Relaxed surfaces of La4Nd4O7S4 (Cm)

Miller indices refer to the conventional cell with roughly a = 13.8 Å, b = 8.1 Å, c = 9.8 Å, beta = 134.6°. A slab's termination, or an adsorbate's site, needn't be the most stable one. Unless it was free, the lattice is the bulk crystal's, which may come from another functional.

A (010) slab (12 La, 12 Nd, 21 O and 12 S atoms), relaxed in r2SCAN:
57
Lattice="9.7989 0 0 0.1011 9.7981 0 0 0 27.7455" pbc="T T F"
S 5.479 2.682 7.823
O 0.257 1.296 7.925
La 2.291 2.393 7.95
O 0.714 4.036 8.018
Nd 8.457 2.946 8.091
S 3.009 0.135 9.745
La 9.768 0.076 9.838
O 8.036 1.651 9.937
O 2.815 3.563 9.868
La 4.87 4.821 9.879
S 7.929 5.062 9.895
Nd 1.144 5.26 9.94
Nd 5.824 0.701 9.952
O 3.178 6.332 10.017
La 2.39 2.288 11.815
O 5.307 6.138 11.837
S 0.591 7.546 11.779
Nd 3.587 7.789 11.77
O 5.703 9.048 11.817
O 0.276 1.195 11.899
S 5.433 2.682 11.916
Nd 8.453 2.937 11.93
O 0.797 4.069 11.936
La 7.356 7.299 11.853
S 2.971 0.159 13.873
Nd 5.952 0.43 13.873
O 8.001 1.638 13.873
La 4.976 4.964 13.873
S 7.985 5.092 13.873
Nd 1.114 5.44 13.873
O 3.217 6.539 13.873
O 7.717 8.542 13.873
La 9.819 9.698 13.873
O 0.276 1.195 15.847
S 5.433 2.682 15.83
Nd 8.453 2.937 15.815
O 0.797 4.069 15.809
La 2.39 2.288 15.931
O 5.307 6.138 15.909
La 7.356 7.299 15.893
O 5.703 9.048 15.929
S 0.591 7.546 15.966
Nd 3.587 7.789 15.975
O 3.178 6.332 17.728
Nd 5.824 0.701 17.793
O 8.036 1.651 17.809
S 7.929 5.062 17.85
Nd 1.144 5.26 17.806
La 9.768 0.076 17.908
O 2.815 3.563 17.877
La 4.87 4.821 17.866
S 3.009 0.135 18
Nd 8.457 2.946 19.654
O 0.714 4.036 19.728
O 0.257 1.296 19.82
La 2.291 2.393 19.796
S 5.479 2.682 19.923

A (11-1) slab (8 La, 8 Nd, 14 O and 8 S atoms), relaxed in r2SCAN with the first 19 atoms held:
38
Lattice="7.9791 0 0 -2.0242 7.7819 0 0 0 26.8195" pbc="T T F"
O -0.562 3.947 10.945
O 0.453 0.031 10.951
La 0.973 2.256 11.615
La 0.002 6.157 11.68
S 3.726 0.906 11.834
S 2.705 4.772 11.857
Nd 5.362 3.404 12.014
Nd 4.357 7.286 12.012
O 6.943 1.741 12.785
O 5.887 5.605 12.769
O 0.438 6.276 14.034
La 3.064 0.655 14.826
La 2.018 4.673 14.825
S 4.707 3.241 14.929
S 3.764 7.125 14.909
Nd 6.375 5.742 15.11
Nd 7.321 1.832 15.152
O -0.034 4.039 15.846
O 0.964 0.211 15.855
O 6.333 1.574 7.983
La 7.905 0.008 8.622
S 1.768 2.44 8.599
La 6.941 3.7 8.625
S 0.684 6.351 8.661
Nd 4.359 1.058 9.02
Nd 3.179 4.908 9.088
O 4.869 3.329 9.706
O 3.891 7.108 9.698
O 3.542 0.85 17.094
O 2.526 4.739 17.094
La 4.035 3.056 17.844
La 3.018 6.944 17.851
S 5.718 5.571 18.114
Nd 1.472 0.316 18.156
S 6.721 1.676 18.16
Nd 0.461 4.197 18.152
O 1.985 2.522 18.756
O 0.971 6.411 18.753

A (100) slab (12 La, 12 Nd, 21 O and 12 S atoms), relaxed in r2SCAN with the first 19 atoms held:
57
Lattice="8.0381 0 0 0 9.7986 0 0 0 29.0014" pbc="T T F"
Nd 2.016 2.891 12.719
Nd 6.022 2.891 12.719
O 0 1.59 13.104
O 4.019 1.638 13.112
S 4.019 5.011 13.23
S 0 5.062 13.242
O 4.019 8.557 13.469
La 2.076 7.241 13.866
La 5.962 7.241 13.866
Nd 4.019 0.426 15.167
Nd 0 0.474 15.225
O 1.985 8.958 15.513
O 6.053 8.958 15.513
S 2.032 2.594 15.717
S 6.006 2.594 15.717
O 1.994 6.072 15.937
O 6.044 6.072 15.937
La 4.019 4.847 16.236
La 0 4.787 16.282
S 0 0.124 8.213
Nd 2.005 7.803 8.189
Nd 6.033 7.803 8.189
S 4.019 0.168 8.286
O 0 6.66 8.305
O 4.019 6.65 8.334
O 0 3.498 8.689
La 1.924 2.347 8.958
La 6.114 2.347 8.958
Nd 0 5.264 10.191
Nd 4.019 5.357 10.29
O 2.048 4.081 10.598
O 5.99 4.081 10.598
S 1.965 7.522 10.892
S 6.073 7.522 10.892
O 2.026 1.227 11.023
O 6.012 1.227 11.023
La 0 0.016 11.327
La 4.019 9.756 11.387
Nd 2.003 7.755 17.595
Nd 6.035 7.755 17.595
O 0 6.527 17.998
O 4.019 6.485 17.995
S 0 0.079 18.135
S 4.019 0.127 18.145
O 0 3.625 18.337
La 1.948 2.38 18.881
La 6.09 2.38 18.881
Nd 0 5.333 19.974
Nd 4.019 5.395 20.051
O 2.051 4.24 20.181
O 5.987 4.24 20.181
S 1.986 7.485 20.703
S 6.052 7.485 20.703
O 2.031 0.955 20.827
O 6.007 0.955 20.827
La 0 9.635 20.931
La 4.019 9.602 20.936
